Relaxed surfaces of PtSbI (P-1)

Miller indices refer to the conventional cell with roughly a = 7.9 Å, b = 9.6 Å, c = 9.6 Å, alpha = 109.0°, beta = 90.0°, gamma = 90.0°. A slab's termination, or an adsorbate's site, needn't be the most stable one. Unless it was free, the lattice is the bulk crystal's, which may come from another functional.

A (001) slab (16 I, 16 Pt and 16 Sb atoms), relaxed in r2SCAN+rVV10:
48
Lattice="7.8828 0 0 -0.2141 9.5917 0 0 0 31.4324" pbc="T T F"
I 6.832 0.303 7.112
I 2.645 9.485 7.156
I 0.925 3.624 8.266
I 4.837 3.692 8.378
Pt 4.756 8.418 8.396
Pt 6.85 1.994 9.384
Sb 2.982 7 9.655
Sb 6.481 7.002 9.788
Pt 0.815 5.438 10.327
Sb 5.13 0.364 10.508
Pt 4.721 5.233 10.711
Sb 0.69 0.666 10.856
Sb 6.937 3.719 11.373
Pt 2.698 8.731 11.601
Sb 2.498 4.061 11.854
Pt 6.598 8.545 11.962
Sb 0.917 6.987 12.487
Sb 4.43 6.957 12.657
Pt 0.731 2.371 12.859
I 2.737 0.713 13.886
I 6.646 0.771 13.976
Pt 2.603 5.613 13.975
I 0.618 4.092 15.08
I 4.587 4.06 15.152
I 2.761 7.275 16.28
I 6.73 7.243 16.353
I 0.916 0.972 17.456
I 4.826 1.03 17.546
Pt 4.745 5.722 17.458
Pt 6.618 8.964 18.573
Sb 2.918 4.377 18.775
Sb 6.431 4.347 18.946
Pt 0.75 2.789 19.471
Sb 4.85 7.274 19.579
Pt 4.65 2.604 19.832
Sb 0.411 7.616 20.059
Sb 6.872 1.077 20.576
Pt 2.627 6.102 20.722
Sb 2.432 1.379 20.925
Pt 6.533 5.897 21.106
Sb 0.867 4.332 21.644
Sb 4.367 4.335 21.778
Pt 0.498 9.341 22.048
Pt 2.592 2.917 23.037
I 2.512 7.643 23.054
I 6.423 7.711 23.166
I 0.731 1.44 24.32
I 4.703 1.85 24.276
